Relaxed surfaces of TiP2O7 (P21/c)

Miller indices refer to the conventional cell with roughly a = 5.0 Å, b = 12.5 Å, c = 9.3 Å, beta = 121.0°. A slab's termination, or an adsorbate's site, needn't be the most stable one. Unless it was free, the lattice is the bulk crystal's, which may come from another functional.

A (001) slab (56 O, 16 P and 8 Ti atoms), relaxed in r2SCAN+rVV10:
80
Lattice="4.9814 0 0 0 12.4488 0 0 0 32.5493" pbc="T T F"
O 3.207 3.924 7.125
P 3.553 3.76 8.52
O 3.434 10.87 8.73
O 4.981 3.284 8.883
O 4.579 0.679 9.254
O 3.51 5.253 9.268
O 2.559 2.943 9.397
Ti 1.027 1.873 9.597
P 3.502 12.07 9.551
O 2.177 0.376 9.809
O 0.305 6.642 10.393
P 3.938 5.941 10.575
O 2.868 6.989 10.91
O 4.911 9.271 10.901
O 3.913 11.607 11.119
Ti 1.337 8.056 11.196
O 0.611 2.228 11.388
O 2.493 9.55 11.514
P 3.896 10.145 11.645
O 4.042 4.92 11.716
P 1.11 2.36 12.803
O 2.549 2.833 12.897
O 0.914 7.636 12.934
O 4.312 10.223 13.116
O 1.027 0.887 13.378
O 2.03 5.462 13.431
Ti 3.604 4.338 13.49
O 0.171 3.229 13.62
P 1.019 6.456 13.929
O 4.645 5.871 14.216
O 2.924 12.116 14.403
P 1.574 0.267 14.741
O 2.454 9.401 14.919
Ti 3.982 10.57 14.952
O 0.569 11.655 15.132
O 3.188 3.926 15.332
O 1.576 7.085 15.268
O 0.059 9.05 15.608
O 1.661 1.397 15.744
P 1.496 8.606 15.785
P 3.651 3.843 16.764
O 3.486 11.052 16.805
O 0.107 3.399 16.941
O 1.959 8.523 17.217
O 3.571 5.364 17.281
O 4.578 0.794 17.417
Ti 1.165 1.878 17.597
O 2.693 3.048 17.63
P 3.573 12.181 17.808
O 2.223 0.333 18.146
O 0.502 6.577 18.334
P 4.128 5.993 18.62
O 4.976 9.22 18.929
O 3.117 6.987 19.119
Ti 1.543 8.111 19.06
O 4.12 11.562 19.172
O 0.835 2.225 19.433
O 4.233 4.812 19.615
O 2.598 9.616 19.652
P 4.037 10.089 19.746
O 1.105 7.529 20.833
P 1.251 2.304 20.904
O 2.654 2.899 21.035
O 4.536 10.221 21.162
O 1.234 0.841 21.431
Ti 3.81 4.393 21.353
O 0.236 3.178 21.648
O 2.279 5.459 21.639
P 1.209 6.508 21.974
O 4.842 5.807 22.156
O 2.97 12.073 22.74
P 1.645 0.378 22.998
Ti 4.12 10.576 22.952
O 2.588 9.506 23.152
O 1.637 7.195 23.281
O 0.568 11.77 23.295
O 0.166 9.164 23.666
O 1.713 1.579 23.819
P 1.594 8.688 24.029
O 1.94 8.525 25.424

A (12-1) slab (84 O, 24 P and 12 Ti atoms), relaxed in r2SCAN+rVV10 with the first 46 atoms held:
120
Lattice="8.0156 0 0 -0.206 15.9432 0 0 0 27.4026" pbc="T T F"
O 4.546 10.169 11.589
O 6.656 2.551 11.725
O 6.845 5.497 11.657
O 1.257 10.281 11.788
O 3.367 2.662 11.925
O 1.068 7.334 11.857
O 1.982 14.427 12.275
P 5.436 13.981 12.679
O 7.015 10.69 12.781
O 5.024 12.533 12.827
P 6.433 5.67 13.102
O 5.053 6.468 13.075
P 0.437 10.323 13.065
P 3.519 2.133 13.338
O 4.44 14.923 13.332
Ti 5.184 10.697 13.351
O 7.426 0.66 13.511
O 0.587 3.206 13.524
O 6.816 14.129 13.463
O 2.7 0.878 13.576
Ti 6.788 2.494 13.64
O 1.871 5.375 13.627
O 3.058 7.784 13.644
O 4.957 1.936 13.758
O 6.144 4.346 13.776
Ti 1.228 7.226 13.763
O 5.316 8.842 13.826
O 7.429 6.514 13.878
O 0.59 9.061 13.891
O 0.993 11.535 13.939
P 4.496 7.587 14.065
O 3.369 10.74 14.07
Ti 2.625 14.967 14.052
O 2.963 3.252 14.328
P 1.583 4.05 14.3
P 7.373 15.34 14.338
O 2.786 13.131 14.576
O 0.795 14.973 14.622
P 2.374 11.683 14.724
O 5.827 11.236 15.127
O 6.948 2.386 15.546
O 4.649 7.058 15.478
O 6.553 15.383 15.614
O 1.171 4.223 15.746
O 1.36 7.169 15.677
O 3.264 15.494 15.813
O 5.7 1.459 7.231
O 6.776 8.828 7.536
O 1.163 13.565 7.696
O 3.141 5.749 7.968
P 5.387 1.039 8.579
O 4.875 15.47 8.81
P 6.371 8.741 8.928
P 0.371 13.282 8.878
O 6.867 13.616 8.85
O 4.954 9.471 9.215
O 4.241 1.819 9.301
P 3.351 5.208 9.297
O 0.465 11.821 9.436
O 7.134 3.733 9.536
O 6.061 7.311 9.479
O 6.64 1.241 9.616
O 2.603 3.877 9.64
Ti 5.172 13.82 9.579
O 0.422 6.193 9.682
O 1.752 8.354 9.687
O 2.902 10.711 9.726
O 4.818 5.005 9.771
Ti 6.597 5.57 9.834
O 5.088 11.906 9.816
O 7.351 9.415 9.944
Ti 1.073 10.156 9.951
P 4.362 10.597 10.126
Ti 2.691 2.135 10.243
O 3.299 13.812 10.215
O 0.803 14.193 10.162
P 7.32 2.454 10.343
P 1.46 7.041 10.4
O 2.575 0.205 10.506
O 0.777 2.094 10.464
O 2.794 6.202 10.481
P 2.17 14.666 10.781
O 5.788 14.372 11.25
O 2.022 11.292 16.152
P 5.64 10.998 16.622
O 5.222 3.518 16.921
O 7.238 7.627 16.939
O 5.441 9.516 16.896
P 6.555 2.68 17.002
P 0.696 7.266 17.06
Ti 5.325 7.585 17.16
O 7.007 11.47 17.241
O 4.511 11.851 17.188
P 3.448 15.067 17.277
O 0.665 0.305 17.458
Ti 6.736 15.507 17.452
Ti 1.418 4.15 17.568
O 3.197 4.716 17.631
O 2.722 13.758 17.586
O 6.264 1.367 17.716
O 7.594 3.528 17.72
O 4.907 14.952 17.676
O 5.412 5.844 17.763
O 1.375 8.48 17.787
Ti 2.638 11.844 17.824
O 1.954 2.409 17.924
O 0.882 5.988 17.866
O 7.345 13.843 17.967
P 4.665 4.513 18.105
O 3.775 7.901 18.102
O 3.062 0.25 18.188
P 1.644 0.979 18.475
P 7.439 12.381 18.524
O 2.935 10.194 18.592
O 0.942 12.048 18.552
P 2.629 8.682 18.823
O 4.875 3.971 19.434
O 6.646 12.099 19.706
O 1.24 0.892 19.866
O 2.316 8.261 20.172
